Relaxed structures: P-43m Cu3TaSe4(100) on Fm-3m CaS(100)

2 cells of Cu3TaSe4(100) on 4 of CaS(100), with [011] along [011]; the film is strained by +1.1% and +1.1% in the plane and −0.4% along its normal. The learned potential PET-MAD placed the film on the substrate, for up to three pairs of terminations. DFT then relaxed up to 6 Å on each side of the interface, with the rest of the substrate held and the rest of the film rigid, and the same atoms of each slab alone.

The interface (28 Ca, 24 Cu, 28 S, 32 Se and 8 Ta atoms), relaxed in r2SCAN+rVV10:
120
Lattice="8.0386 0 0 0 8.0386 0 0 0 56" pbc="T T F"
S 2.013 2.008 7.586
S 6.032 2.008 7.586
S 2.013 6.027 7.586
S 6.032 6.027 7.586
Ca 0.003 4.017 7.667
Ca 4.023 4.017 7.667
Ca 0.003 8.036 7.667
Ca 4.023 8.036 7.667
Ca 2.012 2.009 10.426
Ca 6.031 2.009 10.426
Ca 2.012 6.028 10.426
Ca 6.031 6.028 10.426
S 0 -0.001 10.46
S 4.02 -0.001 10.46
S 0 4.019 10.46
S 4.02 4.019 10.46
Ca 0 0 13.283
Ca 4.019 0 13.283
S 2.01 2.01 13.283
S 6.029 2.01 13.283
Ca 0 4.019 13.283
Ca 4.019 4.019 13.283
S 2.01 6.029 13.283
S 6.029 6.029 13.283
S 0 0 16.125
S 4.019 0 16.125
Ca 2.01 2.01 16.125
Ca 6.029 2.01 16.125
S 0 4.019 16.125
S 4.019 4.019 16.125
Ca 2.01 6.029 16.125
Ca 6.029 6.029 16.125
Ca 0 0 18.967
Ca 4.019 0 18.967
S 2.01 2.01 18.967
S 6.029 2.01 18.967
Ca 0 4.019 18.967
Ca 4.019 4.019 18.967
S 2.01 6.029 18.967
S 6.029 6.029 18.967
Ca 2.01 2.007 21.83
Ca 6.029 2 21.798
S 0.002 4.026 21.782
S 4.018 4.026 21.782
Ca 2.01 6.025 21.781
Ca 6.029 6.041 21.824
S 0.012 8.032 21.816
S 4.008 8.032 21.816
S 6.029 2.025 24.615
Ca 4.084 3.988 24.558
Ca 7.974 3.988 24.557
S 6.029 6.038 24.645
Ca 4.058 0.046 24.657
Ca 8 0.046 24.657
S 2.01 2.044 24.654
S 2.01 6.039 24.662
Cu 2.009 5.069 26.617
Se 0.036 0.323 27.769
Se 3.98 0.321 27.77
Se 0.008 4.396 27.785
Se 4.009 4.396 27.786
Ta 6.028 0.328 29.072
Cu 0.03 2.313 29.141
Cu 3.986 2.312 29.141
Ta 2.008 4.336 29.205
Cu 0.034 6.401 29.191
Cu 3.984 6.4 29.191
Se 6.027 2.334 30.489
Se 6.028 6.396 30.534
Se 2.008 2.314 30.572
Se 2.008 6.337 30.611
Cu 6.027 0.354 31.912
Cu 2.008 4.315 31.963
Se 4.025 0.33 33.334
Se 8.029 0.338 33.335
Se 0.006 4.349 33.334
Se 4.01 4.357 33.335
Ta 6.027 0.33 34.737
Cu 4.018 2.342 34.734
Cu 8.034 2.343 34.745
Ta 2.008 4.349 34.737
Cu 4.014 6.363 34.745
Cu 8.037 6.361 34.734
Se 2.011 2.348 36.14
Se 6.019 2.334 36.14
Se 2 6.354 36.14
Se 6.03 6.367 36.14
Cu 6.025 0.333 37.536
Cu 2.006 4.352 37.536
Se 4.025 0.33 38.933
Se 8.029 0.338 38.934
Se 0.006 4.349 38.933
Se 4.01 4.357 38.934
Ta 6.027 0.33 40.336
Cu 4.018 2.342 40.332
Cu 8.034 2.343 40.344
Ta 2.008 4.349 40.336
Cu 4.014 6.363 40.344
Cu 8.037 6.361 40.332
Se 2.011 2.348 41.739
Se 6.019 2.334 41.739
Se 2 6.354 41.739
Se 6.03 6.367 41.739
Cu 6.025 0.333 43.135
Cu 2.006 4.352 43.135
Se 4.019 0.33 44.495
Se 8.037 0.331 44.49
Se 0.027 4.35 44.572
Se 3.99 4.35 44.568
Ta 6.029 0.331 45.869
Cu 0.049 2.297 45.921
Cu 3.974 2.3 45.917
Cu 0.048 6.404 45.918
Cu 3.977 6.399 45.921
Ta 2.01 4.35 46.022
Se 2.01 2.321 47.334
Se 6.027 2.365 47.3
Se 6.03 6.338 47.306
Se 2.01 6.379 47.332
Cu 6.01 0.334 48.433

The strained slab of P-43m Cu3TaSe4(100) alone (24 Cu, 32 Se and 8 Ta atoms), relaxed in r2SCAN+rVV10:
64
Lattice="8.0386 0 0 0 8.0386 0 0 0 35.84" pbc="T T F"
Cu 2.007 4.354 7.015
Se 0.004 0.334 8.117
Se 4.011 0.335 8.117
Se 4.035 4.354 8.147
Se 8.018 4.353 8.148
Ta 6.027 0.335 9.449
Cu 0.037 2.296 9.538
Cu 3.98 2.298 9.536
Cu 0.035 6.409 9.536
Cu 3.978 6.411 9.537
Ta 2.007 4.354 9.592
Se 6.027 2.332 10.888
Se 6.026 6.376 10.888
Se 2.009 2.341 10.965
Se 2.006 6.367 10.965
Cu 6.027 0.335 12.289
Cu 2.007 4.354 12.337
Se 4.024 0.331 13.709
Se 8.028 0.339 13.709
Se 0.005 4.35 13.709
Se 4.009 4.359 13.709
Ta 6.026 0.332 15.112
Cu 4.018 2.343 15.108
Cu 8.033 2.345 15.12
Ta 2.007 4.351 15.112
Cu 4.014 6.364 15.12
Cu 8.037 6.363 15.108
Se 2.01 2.349 16.515
Se 6.019 2.336 16.514
Se 1.999 6.355 16.514
Se 6.029 6.368 16.515
Cu 6.024 0.334 17.911
Cu 2.005 4.353 17.911
Se 4.024 0.331 19.307
Se 8.028 0.339 19.308
Se 0.005 4.35 19.307
Se 4.009 4.359 19.308
Ta 6.026 0.332 20.71
Cu 4.018 2.343 20.707
Cu 8.033 2.345 20.718
Ta 2.007 4.351 20.71
Cu 4.014 6.364 20.718
Cu 8.037 6.363 20.707
Se 2.01 2.349 22.113
Se 6.019 2.336 22.113
Se 1.999 6.355 22.113
Se 6.029 6.368 22.113
Cu 6.024 0.334 23.509
Cu 2.005 4.353 23.509
Se 4.018 0.331 24.869
Se 8.036 0.332 24.864
Se 0.026 4.351 24.946
Se 3.989 4.352 24.943
Ta 6.029 0.332 26.243
Cu 0.049 2.299 26.296
Cu 3.973 2.302 26.291
Cu 0.047 6.406 26.293
Cu 3.976 6.401 26.295
Ta 2.01 4.351 26.396
Se 2.01 2.322 27.709
Se 6.026 2.366 27.675
Se 6.029 6.339 27.68
Se 2.009 6.38 27.706
Cu 6.009 0.335 28.807
